Relaxed structures from a DFT study of Cd on Ga's site at the intrinsic stacking fault on (111) in GaAs (F-43m)

They can include metastable forms, forms that only their symmetry keeps from distorting, and reference structures, such as a clean host or a free molecule. Many lattices were held, and may come from another functional. Learned potentials proposed many of the starting structures, and made any amorphous part.

A periodic cell with the fault and a point defect at one site (96 As, 1 Cd and 95 Ga atoms, charge -1), relaxed in r2SCAN:
192
Lattice="12.0318 -6.9465 0 0 13.8931 0 0 0 26.2312" pbc="T T T"
As 10.028 -3.476 2.442
As 0 -0.001 2.44
As 4.009 -0.001 2.44
As 8.019 0 2.435
As 12.03 -0.003 2.435
As 2.004 3.471 2.44
As 6.013 3.471 2.441
As 10.027 3.473 2.434
As 4.01 6.944 2.435
As 8.022 6.946 2.434
As 2.004 10.421 2.441
As 6.013 10.419 2.435
Ga 8.018 -4.63 3.254
Ga 2.005 -1.156 3.266
Ga 6.015 -1.159 3.259
Ga 10.023 -1.158 3.255
Ga 0.002 2.313 3.266
Ga 4.008 2.313 3.266
Ga 8.023 2.316 3.254
Ga 2.004 5.788 3.259
Ga 6.018 5.789 3.254
Ga 10.026 5.788 3.259
Ga 0 9.258 3.254
Ga 4.009 9.258 3.254
As 8.017 -4.628 5.704
As 2.005 -1.154 5.718
As 6.014 -1.158 5.711
As 10.021 -1.157 5.704
As 0.004 2.312 5.718
As 4.006 2.312 5.718
As 8.025 2.318 5.704
As 2.005 5.786 5.711
As 6.02 5.79 5.704
As 10.027 5.789 5.711
As 0.001 9.256 5.704
As 4.009 9.256 5.704
Ga 10.02 -5.784 6.527
Ga 8.019 -2.315 6.534
Ga 12.024 -2.314 6.527
Ga 6.021 1.162 6.527
Ga 10.026 1.157 6.528
Ga 4.018 4.632 6.527
Ga 8.023 4.631 6.533
Ga 2.005 8.101 6.534
Ga 6.016 8.104 6.528
Ga 0.002 11.569 6.527
Ga 4.008 11.569 6.527
Ga 2.005 1.157 6.572
As 10.017 -5.784 8.971
As 8.022 -2.316 8.985
As 12.023 -2.31 8.971
As 2.005 1.158 9.021
As 6.025 1.162 8.971
As 10.026 1.158 8.977
As 4.02 4.637 8.971
As 8.021 4.631 8.985
As 2.006 8.105 8.985
As 6.016 8.104 8.977
As 0 11.567 8.971
As 4.011 11.568 8.971
Ga 10.028 -3.474 9.815
Ga 4.039 -0.016 9.809
Ga 8.024 0.002 9.81
Ga 12.03 0.002 9.809
Ga 2.006 3.506 9.809
Ga 6.015 3.473 9.816
Ga 10.027 3.471 9.809
Ga 4.014 6.948 9.81
Ga 8.019 6.948 9.809
Ga 12.004 6.93 9.808
Ga 2.006 10.422 9.815
Ga 6.016 10.417 9.809
As 4.11 -0.056 12.235
As 2.006 3.591 12.234
As 11.93 6.888 12.233
As 10.044 -3.483 12.282
As 8.053 -0.009 12.274
As 12.025 0.032 12.274
As 5.998 3.463 12.281
As 10.003 3.451 12.274
As 7.99 6.937 12.274
As 4.019 6.98 12.274
As 2.005 10.441 12.282
As 6.04 10.399 12.274
Ga 4.048 -2.317 13.082
Ga 8.036 -2.324 13.089
Ga 6.037 1.127 13.082
Cd 2.002 1.159 13.118
Ga 10.027 1.158 13.101
Ga 8.006 4.623 13.089
Ga 11.994 4.629 13.082
Ga 0.016 4.665 13.082
Ga 3.994 4.666 13.082
Ga 2.005 8.122 13.089
Ga 6.016 8.105 13.101
Ga 10.005 8.073 13.082
As 10.036 -5.794 15.562
As 4.014 -2.304 15.562
As 8.024 -2.315 15.563
As 6.008 1.152 15.562
As 10.027 1.159 15.572
As 0.011 4.628 15.562
As 4.002 4.628 15.562
As 8.021 4.631 15.563
As 2.006 8.107 15.563
As 6.017 8.105 15.572
As 0 11.589 15.561
As 2.006 1.159 15.705
Ga 6.012 -3.467 16.382
Ga 10.033 -3.475 16.373
Ga 0.008 0.005 16.426
Ga 4.005 0.005 16.426
Ga 8.015 0.003 16.381
Ga 2.006 3.466 16.427
Ga 6.012 3.471 16.372
Ga 10.033 3.48 16.381
Ga 0.003 6.941 16.382
Ga 4.01 6.94 16.381
Ga 8.03 6.95 16.382
Ga 2.007 10.427 16.373
As 6.02 -3.472 18.844
As 10.03 -3.475 18.837
As 8.023 -0.003 18.843
As 6.013 3.472 18.837
As 10.023 3.475 18.844
As 0.003 6.95 18.844
As 4.009 6.95 18.843
As 8.021 6.943 18.844
As 2.006 10.424 18.837
As 4.03 -0.01 18.879
As 2.006 3.495 18.879
As 12.014 6.937 18.879
Ga 8.025 -4.632 19.656
Ga 2.006 -1.156 19.667
Ga 6.028 -1.164 19.682
Ga 10.031 -1.159 19.656
Ga 0.002 2.316 19.667
Ga 4.011 2.316 19.667
Ga 8.019 2.314 19.655
Ga 2.006 5.803 19.682
Ga 6.013 5.788 19.655
Ga 10.017 5.783 19.682
Ga 0.001 9.266 19.656
Ga 4.011 9.267 19.655
As 8.023 -4.632 22.117
As 12.03 -4.63 22.126
As 6.025 -1.162 22.136
As 10.028 -1.159 22.117
As 4.012 2.317 22.126
As 8.02 2.314 22.117
As 2.005 5.799 22.136
As 6.014 5.788 22.117
As 10.018 5.784 22.136
As 0 9.264 22.117
As 4.011 9.264 22.117
As 2.005 12.734 22.126
Ga 10.026 -5.789 22.941
Ga 4.012 -2.316 22.941
Ga 8.029 -2.32 22.945
Ga 2.006 1.158 22.94
Ga 6.017 1.158 22.941
Ga 10.027 1.158 22.934
Ga 0.001 4.632 22.941
Ga 4.011 4.632 22.941
Ga 8.014 4.627 22.944
Ga 2.005 8.113 22.945
Ga 6.016 8.105 22.934
Ga -0.001 11.578 22.941
As 10.026 -5.79 25.397
As 4.01 -2.316 25.397
As 8.025 -2.319 25.4
As 2.005 1.157 25.397
As 6.015 1.157 25.397
As 10.026 1.157 25.391
As -0.001 4.63 25.397
As 4.01 4.63 25.397
As 8.016 4.628 25.399
As 2.005 8.108 25.4
As 6.015 8.104 25.391
As -0.001 11.577 25.397
Ga 6.016 -3.474 26.213
Ga 10.029 -3.476 26.22
Ga 0 -0.001 26.217
Ga 4.01 -0.001 26.216
Ga 8.021 -0.001 26.213
Ga 2.005 3.473 26.216
Ga 6.013 3.471 26.22
Ga 10.026 3.472 26.212
Ga 0 6.946 26.213
Ga 4.01 6.946 26.213
Ga 8.02 6.946 26.213
Ga 2.005 10.422 26.22

A periodic cell with the fault and a point defect at one site (96 As, 1 Cd and 95 Ga atoms, charge -1), relaxed in r2SCAN:
192
Lattice="12.0318 -6.9465 0 0 13.8931 0 0 0 26.2312" pbc="T T T"
As 6.005 -3.467 2.428
As 10.027 -3.476 2.436
As 0 0 2.442
As 4.008 0.001 2.436
As 8.021 0 2.441
As 2.005 3.47 2.436
As 6.027 3.479 2.427
As 10.029 3.475 2.436
As 0 6.933 2.428
As 4.01 6.946 2.441
As 8.024 6.947 2.436
As 2.003 10.421 2.436
Ga 8.008 -4.624 3.24
Ga 4.024 2.323 3.24
Ga 0 9.247 3.241
Ga 2.004 -1.157 3.272
Ga 6.012 -1.154 3.261
Ga 10.026 -1.163 3.26
Ga 0 2.314 3.272
Ga 8.026 2.318 3.26
Ga 2.006 5.783 3.261
Ga 6.021 5.792 3.26
Ga 10.028 5.789 3.272
Ga 4.006 9.264 3.261
As 8.001 -4.619 5.681
As 1.998 -1.154 5.721
As 6.009 -1.153 5.713
As 10.026 -1.166 5.713
As 0 2.307 5.72
As 4.031 2.327 5.681
As 8.029 2.32 5.712
As 2.006 5.78 5.713
As 6.023 5.794 5.712
As 10.035 5.793 5.72
As 0 9.238 5.682
As 4.003 9.266 5.713
Ga 9.994 -5.77 6.528
Ga 4.002 -2.31 6.54
Ga 8.012 -2.315 6.529
Ga 10.03 1.149 6.529
Ga 2.039 1.177 6.528
Ga 6.022 1.166 6.529
Ga 0 4.62 6.54
Ga 4.02 4.632 6.529
Ga 8.031 4.637 6.54
Ga 2.002 8.096 6.529
Ga 6.011 8.112 6.529
Ga 0.001 11.539 6.529
As 9.929 -5.732 8.943
As 2.105 1.215 8.943
As 0 11.463 8.944
As 3.995 -2.307 8.993
As 7.997 -2.296 8.982
As 10.022 1.126 8.982
As 6.045 1.17 8.982
As 0 4.613 8.993
As 8.037 4.64 8.993
As 4.035 4.65 8.982
As 2.01 8.073 8.982
As 5.987 8.116 8.982
Ga 6.001 -3.464 9.8
Ga 9.991 -3.47 9.788
Cd 0.002 0.001 9.812
Ga 4.033 0.029 9.789
Ga 8.021 0 9.802
Ga 10.041 3.44 9.789
Ga 2.042 3.477 9.789
Ga 6.032 3.483 9.801
Ga 0 6.929 9.801
Ga 4.011 6.947 9.802
Ga 8 6.976 9.789
Ga 1.991 10.387 9.788
As 6.016 -3.473 12.274
As 10.026 -3.484 12.269
As 4.002 0.006 12.269
As 8.021 0 12.274
As 2.006 3.462 12.27
As 6.016 3.474 12.274
As 10.036 3.478 12.27
As 0 6.946 12.274
As 4.011 6.946 12.274
As 8.03 6.953 12.27
As 1.996 10.424 12.269
As -0.001 0 12.398
Ga 10.035 -5.794 13.138
Ga 4.005 -2.313 13.087
Ga 8.028 -2.319 13.093
Ga 1.996 1.152 13.138
Ga 6.008 1.153 13.093
Ga 10.025 1.165 13.093
Ga 0 4.625 13.088
Ga 4.002 4.627 13.093
Ga 8.026 4.634 13.087
Ga 2.006 8.112 13.093
Ga 6.022 8.099 13.092
Ga 0 11.587 13.137
As 10.013 -5.78 15.603
As 4.008 -2.314 15.566
As 8.021 -2.314 15.567
As 2.021 1.166 15.604
As 6.018 1.159 15.567
As 10.027 1.156 15.568
As 0.001 4.627 15.566
As 4.012 4.632 15.568
As 8.025 4.633 15.566
As 2.006 8.103 15.568
As 6.015 8.105 15.567
As 0.001 11.561 15.603
Ga 6.014 -3.471 16.384
Ga 10.025 -3.466 16.401
Ga 0.001 0 16.386
Ga 4.019 -0.001 16.401
Ga 8.022 0.001 16.385
Ga 2.009 3.48 16.401
Ga 6.02 3.475 16.384
Ga 10.023 3.468 16.401
Ga 0.001 6.943 16.384
Ga 4.012 6.947 16.385
Ga 8.015 6.946 16.4
Ga 2.011 10.414 16.401
As 6.017 -3.474 18.844
As 0 0 18.846
As 8.022 0 18.844
As 6.016 3.473 18.844
As 0.001 6.947 18.844
As 4.011 6.946 18.844
As 10.027 -3.468 18.855
As 4.016 -0.003 18.856
As 2.006 3.479 18.856
As 10.022 3.47 18.855
As 8.017 6.943 18.855
As 2.011 10.417 18.855
Ga 8.021 -4.631 19.664
Ga 2.005 -1.157 19.665
Ga 6.021 -1.16 19.668
Ga 10.028 -1.153 19.668
Ga 0.001 2.314 19.665
Ga 4.012 2.316 19.665
Ga 8.018 2.313 19.668
Ga 2.006 5.793 19.668
Ga 6.013 5.786 19.668
Ga 10.028 5.789 19.664
Ga 0.001 9.261 19.665
Ga 4.016 9.26 19.668
As 8.021 -4.631 22.122
As 2.005 -1.158 22.121
As 6.018 -1.159 22.124
As 10.026 -1.156 22.124
As 0 2.314 22.121
As 4.011 2.315 22.123
As 8.02 2.314 22.124
As 2.006 5.791 22.124
As 6.014 5.788 22.123
As 10.028 5.789 22.12
As 0.001 9.262 22.122
As 4.013 9.26 22.124
Ga 10.027 -5.789 22.941
Ga 4.011 -2.315 22.937
Ga 8.023 -2.316 22.944
Ga 2.005 1.157 22.942
Ga 6.016 1.157 22.944
Ga 10.027 1.159 22.944
Ga 0.001 4.63 22.937
Ga 4.01 4.63 22.944
Ga 8.022 4.631 22.937
Ga 2.006 8.105 22.944
Ga 6.017 8.103 22.944
Ga 0.001 11.578 22.941
As 10.027 -5.789 25.395
As 4.008 -2.314 25.389
As 8.022 -2.316 25.397
As 2.004 1.157 25.396
As 6.016 1.157 25.398
As 10.026 1.158 25.397
As 0 4.627 25.39
As 4.01 4.631 25.398
As 8.024 4.632 25.389
As 2.006 8.104 25.398
As 6.016 8.104 25.397
As 0 11.578 25.395
Ga 6.011 -3.471 26.21
Ga 10.028 -3.474 26.217
Ga 0 0 26.221
Ga 4.01 -0.001 26.217
Ga 8.022 0 26.219
Ga 2.004 3.472 26.217
Ga 6.021 3.476 26.21
Ga 10.027 3.475 26.216
Ga 0 6.94 26.21
Ga 4.011 6.946 26.219
Ga 8.023 6.945 26.216
Ga 2.006 10.421 26.217

A periodic cell with the fault and a point defect at one site (96 As, 1 Cd and 95 Ga atoms, charge -1), relaxed in r2SCAN:
192
Lattice="12.0318 -6.9465 0 0 13.8931 0 0 0 26.2312" pbc="T T T"
As 6.021 -3.475 2.444
As 10.027 -3.472 2.441
As 0 0.001 2.439
As 4.011 0.001 2.441
As 8.022 0.001 2.434
As 2.006 3.474 2.441
As 6.012 3.472 2.444
As 10.027 3.475 2.441
As 4.011 6.948 2.434
As 8.022 6.948 2.441
As 0 6.953 2.444
As 2.006 10.421 2.441
Ga 8.025 -4.631 3.265
Ga 2.005 -1.156 3.261
Ga 6.018 -1.156 3.256
Ga 10.027 -1.156 3.256
Ga 0.001 2.316 3.261
Ga 4.008 2.315 3.265
Ga 8.021 2.316 3.256
Ga 2.006 5.791 3.256
Ga 6.015 5.79 3.256
Ga 10.028 5.791 3.261
Ga 0.001 9.267 3.265
Ga 4.012 9.262 3.256
As 8.024 -4.632 5.718
As 2.004 -1.156 5.715
As 6.016 -1.155 5.709
As 10.025 -1.157 5.709
As 0 2.315 5.715
As 4.008 2.315 5.718
As 8.022 2.315 5.709
As 2.007 5.789 5.709
As 6.016 5.791 5.709
As 10.028 5.79 5.715
As 0 9.266 5.718
As 4.01 9.262 5.709
Ga 10.029 -5.789 6.543
Ga 4.012 -2.315 6.528
Ga 8.02 -2.314 6.531
Ga 2.003 1.157 6.544
Ga 6.018 1.16 6.531
Ga 10.027 1.157 6.531
Ga 0 4.634 6.528
Ga 4.013 4.633 6.531
Ga 8.02 4.631 6.528
Ga 2.005 8.103 6.531
Ga 6.015 8.107 6.531
Ga 0 11.582 6.543
As 10.03 -5.791 8.994
As 4.013 -2.317 8.976
As 8.018 -2.314 8.98
As 2.002 1.156 8.994
As 6.019 1.16 8.98
As 10.027 1.154 8.98
As 0 4.633 8.976
As 4.014 4.632 8.98
As 8.019 4.63 8.976
As 2.005 8.101 8.98
As 6.013 8.106 8.98
As 0 11.581 8.994
Ga 6.015 -3.473 9.813
Ga 10.026 -3.467 9.804
Ga 0 0 9.849
Ga 4.017 -0.002 9.804
Ga 8.021 0 9.81
Ga 2.007 3.48 9.804
Ga 6.017 3.474 9.813
Ga 10.022 3.469 9.804
Ga 0 6.946 9.813
Ga 4.011 6.947 9.81
Ga 8.016 6.944 9.804
Ga 2.01 10.416 9.804
As 10.026 -3.463 12.261
As 4.02 -0.006 12.261
As 8.021 -0.001 12.272
As 2.006 3.483 12.261
As 6.015 3.471 12.276
As 10.017 3.466 12.261
As 0 6.946 12.276
As 4.01 6.945 12.272
As 8.011 6.94 12.26
As 2.014 10.412 12.261
As 6.016 10.418 12.276
As -0.001 13.892 12.311
Ga 8.021 -2.315 13.104
Ga 2.033 1.172 13.1
Ga 6.017 1.155 13.105
Ga 10.024 1.155 13.104
Ga 0 4.629 13.106
Ga 4.01 4.632 13.105
Ga 8.021 4.63 13.107
Ga 2.007 8.102 13.104
Ga 6.013 8.101 13.104
Ga 9.997 8.119 13.1
Ga -0.001 11.542 13.1
Ga 4.009 11.576 13.106
As 2.106 1.215 15.525
As 9.924 8.162 15.525
As 0 11.458 15.525
As 3.995 -2.308 15.571
As 7.999 -2.296 15.57
As 10.02 1.126 15.57
As 6.046 1.165 15.57
As 0 4.611 15.572
As 8.037 4.639 15.572
As 4.034 4.651 15.57
As 2.013 8.073 15.57
As 5.986 8.112 15.569
Ga 6.001 -3.466 16.379
Ga 9.994 -3.47 16.37
Ga 4.031 0.026 16.37
Ga 8.022 -0.002 16.388
Ga 10.04 3.441 16.37
Ga 2.039 3.476 16.37
Ga 6.031 3.48 16.378
Ga 0.001 6.928 16.378
Ga 4.011 6.945 16.388
Ga 8.001 6.972 16.37
Ga 1.993 10.388 16.37
Cd -0.001 13.891 16.393
As 6.014 -3.473 18.84
As 10.033 -3.481 18.838
As 4.002 -0.003 18.837
As 8.021 -0.001 18.848
As 2 3.465 18.837
As 6.019 3.474 18.84
As 10.03 3.481 18.837
As 0.001 6.942 18.84
As 4.011 6.945 18.847
As 8.03 6.943 18.838
As 2.003 10.427 18.837
As 0.001 -0.002 18.972
Ga 8.024 -4.634 19.65
Ga 4.009 2.313 19.65
Ga 0.001 9.264 19.65
Ga 1.998 -1.154 19.696
Ga 6.008 -1.155 19.654
Ga 10.028 -1.168 19.654
Ga 0.001 2.305 19.696
Ga 8.03 2.32 19.654
Ga 2.005 5.778 19.654
Ga 6.025 5.792 19.654
Ga 10.035 5.792 19.696
Ga 4.004 9.266 19.654
As 8.024 -4.632 22.114
As 6.017 -1.161 22.118
As 10.029 -1.156 22.118
As 4.01 2.314 22.114
As 8.02 2.316 22.118
As 2.004 5.79 22.118
As 6.016 5.786 22.118
As 0.001 9.264 22.114
As 4.014 9.263 22.118
As 2.025 -1.169 22.151
As 0.001 2.336 22.151
As 10.009 5.778 22.151
Ga 10.029 -5.789 22.94
Ga 8.025 -2.317 22.932
Ga 2.006 1.157 22.94
Ga 6.015 1.156 22.932
Ga 10.027 1.16 22.932
Ga 4.01 4.63 22.932
Ga 2.007 8.106 22.932
Ga 6.019 8.103 22.932
Ga 0.001 11.578 22.94
Ga 4.023 -2.322 22.957
Ga 0.001 4.644 22.957
Ga 8.012 4.625 22.957
As 10.026 -5.787 25.399
As 4.019 -2.319 25.411
As 8.023 -2.316 25.393
As 2.008 1.159 25.399
As 6.015 1.158 25.393
As 10.027 1.16 25.393
As 0.001 4.641 25.411
As 4.01 4.631 25.393
As 8.014 4.627 25.411
As 2.006 8.107 25.393
As 6.018 8.104 25.393
As 0.001 11.576 25.399
Ga 6.023 -3.476 26.22
Ga 10.028 -3.472 26.216
Ga 0.001 0.001 26.214
Ga 4.013 0.001 26.216
Ga 8.022 0.001 26.208
Ga 2.007 3.475 26.216
Ga 6.01 3.47 26.22
Ga 10.027 3.473 26.216
Ga 4.012 6.947 26.208
Ga 8.022 6.947 26.216
Ga 0.001 6.955 26.22
Ga 2.007 10.42 26.216

A periodic cell with the fault and a point defect at one site (96 As, 1 Cd and 95 Ga atoms, charge -1), relaxed in r2SCAN:
192
Lattice="12.0318 -6.9465 0 0 13.8931 0 0 0 26.2312" pbc="T T T"
Ga 0.006 0.005 0.013
Ga 4.001 0.006 0.013
Ga 2.004 3.466 0.013
As 6.019 -3.471 2.435
As 10.028 -3.473 2.432
As 8.022 -0.002 2.436
As 6.014 3.473 2.432
As 10.024 3.475 2.436
As 0.002 6.949 2.435
As 4.009 6.949 2.436
As 8.021 6.945 2.436
As 2.005 10.423 2.432
As 4.029 -0.01 2.468
As 2.005 3.495 2.468
As 12.014 6.937 2.468
Ga 8.023 -4.632 3.249
Ga 10.03 -1.157 3.249
Ga 8.019 2.315 3.249
Ga 6.014 5.789 3.25
Ga 0 9.265 3.249
Ga 4.012 9.266 3.25
Ga 2.005 -1.156 3.257
Ga 6.028 -1.163 3.274
Ga 0.001 2.316 3.257
Ga 4.01 2.316 3.257
Ga 2.006 5.803 3.274
Ga 10.016 5.784 3.275
As 8.024 -4.632 5.71
As 2.007 -1.16 5.717
As 6.026 -1.162 5.728
As 10.029 -1.159 5.71
As 0 2.317 5.717
As 4.014 2.316 5.717
As 8.022 2.315 5.71
As 2.007 5.798 5.728
As 6.016 5.788 5.711
As 10.02 5.784 5.729
As 0.002 9.264 5.71
As 4.012 9.264 5.711
Ga 10.028 -5.789 6.533
Ga 4.014 -2.316 6.533
Ga 8.03 -2.319 6.538
Ga 2.007 1.158 6.53
Ga 6.019 1.158 6.533
Ga 10.029 1.158 6.526
Ga 0.002 4.632 6.533
Ga 4.013 4.632 6.533
Ga 8.017 4.627 6.538
Ga 2.007 8.112 6.538
Ga 6.018 8.105 6.526
Ga 0.002 11.577 6.533
As 10.029 -5.789 8.988
As 4.013 -2.317 8.988
As 8.027 -2.319 8.991
As 2.008 1.157 8.986
As 6.019 1.158 8.988
As 10.029 1.157 8.982
As 0.002 4.63 8.988
As 4.014 4.63 8.988
As 8.02 4.628 8.992
As 2.008 8.107 8.991
As 6.019 8.103 8.982
As 0.003 11.576 8.988
Ga 6.019 -3.475 9.809
Ga 10.031 -3.475 9.817
Ga 0.003 -0.001 9.812
Ga 4.013 -0.001 9.812
Ga 8.025 0 9.81
Ga 2.008 3.472 9.811
Ga 6.017 3.471 9.818
Ga 10.03 3.471 9.81
Ga 0.002 6.946 9.809
Ga 4.015 6.946 9.81
Ga 8.023 6.947 9.81
Ga 2.008 10.421 9.817
As 10.028 -3.474 12.281
As 0.003 -0.001 12.277
As 4.012 -0.001 12.277
As 8.023 0.001 12.274
As 2.008 3.471 12.277
As 6.019 3.472 12.282
As 10.031 3.47 12.275
As 0 6.944 12.274
As 4.015 6.944 12.274
As 8.023 6.948 12.275
As 2.007 10.418 12.281
As 6.016 10.417 12.274
Ga 4.013 -2.316 13.107
Ga 8.018 -2.315 13.099
Ga 2.007 1.156 13.111
Ga 6.017 1.155 13.107
Ga 10.028 1.156 13.108
Ga 0.003 4.63 13.107
Ga 4.011 4.63 13.107
Ga 8.028 4.632 13.1
Ga 2.007 8.097 13.099
Ga 6.017 8.103 13.108
Ga 10.029 8.102 13.107
Ga 0.001 11.577 13.107
As 10.03 -5.787 15.569
As 4.009 -2.315 15.569
As 8.011 -2.309 15.559
As 2.007 1.157 15.574
As 6.015 1.159 15.569
As 10.028 1.157 15.572
As 0.001 4.628 15.569
As 4.012 4.627 15.569
As 8.034 4.637 15.559
As 2.006 8.09 15.559
As 6.017 8.104 15.572
As 0.004 11.578 15.569
Ga 6.012 -3.472 16.395
Ga 10.014 -3.465 16.376
Ga 0.002 0 16.405
Ga 4.011 0 16.406
Ga 8.019 0.003 16.395
Ga 2.007 3.472 16.405
Ga 6.031 3.481 16.376
Ga 10.033 3.475 16.394
Ga 0 6.941 16.394
Ga 4.013 6.941 16.395
Ga 8.027 6.95 16.395
Ga 2.007 10.403 16.376
As 10.005 -3.462 18.815
As 8.014 0.005 18.846
As 12.029 -0.008 18.845
As 6.034 3.485 18.816
As 10.033 3.476 18.845
As 4.011 6.938 18.845
As 8.026 6.951 18.845
As 2.004 10.396 18.816
As 6.008 10.422 18.845
As 0.007 0.004 18.853
As 4.002 0.005 18.854
As 2.004 3.464 18.854
Ga 8.015 -4.624 19.663
Ga 11.998 -4.612 19.662
Ga 6.006 -1.153 19.67
Ga 10.017 -1.157 19.663
Ga 4.042 2.334 19.663
Ga 8.025 2.323 19.663
Ga 2.004 5.779 19.67
Ga 6.024 5.79 19.663
Ga 10.035 5.794 19.67
Ga 0.003 9.254 19.663
Ga 4.006 9.254 19.663
Ga 2.004 12.697 19.662
As 11.933 -4.575 22.077
As 5.998 -1.148 22.124
As 10 -1.138 22.118
As 8.048 2.327 22.119
As 12.025 2.285 22.118
As 4.104 2.371 22.079
As 2.003 5.771 22.124
As 6.038 5.809 22.119
As 10.04 5.798 22.124
As 4.013 9.232 22.118
As 7.99 9.274 22.118
As 2.003 12.623 22.077
Ga 10.004 -5.761 22.916
Ga 8.003 -2.305 22.929
Ga 11.996 -2.311 22.916
Cd 2.002 1.156 22.943
Ga 6.034 1.186 22.917
Ga 10.025 1.158 22.933
Ga 4.042 4.636 22.917
Ga 8.035 4.641 22.928
Ga 2.003 8.086 22.929
Ga 6.014 8.105 22.933
Ga 0.011 11.546 22.916
Ga 3.996 11.547 22.917
As 10.033 -5.789 25.385
As 4.006 -2.306 25.386
As 8.017 -2.313 25.39
As 6.006 1.157 25.386
As 10.025 1.159 25.394
As 0.004 4.626 25.385
As 4.003 4.626 25.386
As 8.022 4.633 25.39
As 2.004 8.103 25.39
As 6.014 8.105 25.395
As 0.001 11.587 25.386
As 2.003 1.159 25.523
Ga 6.007 -3.467 26.203
Ga 10.028 -3.474 26.199
Ga 8.012 0.006 26.203
Ga 12.03 -0.008 26.203
Ga 6.012 3.473 26.199
Ga 10.033 3.479 26.204
Ga 4.009 6.938 26.203
Ga 8.028 6.952 26.204
Ga 2.004 10.424 26.2
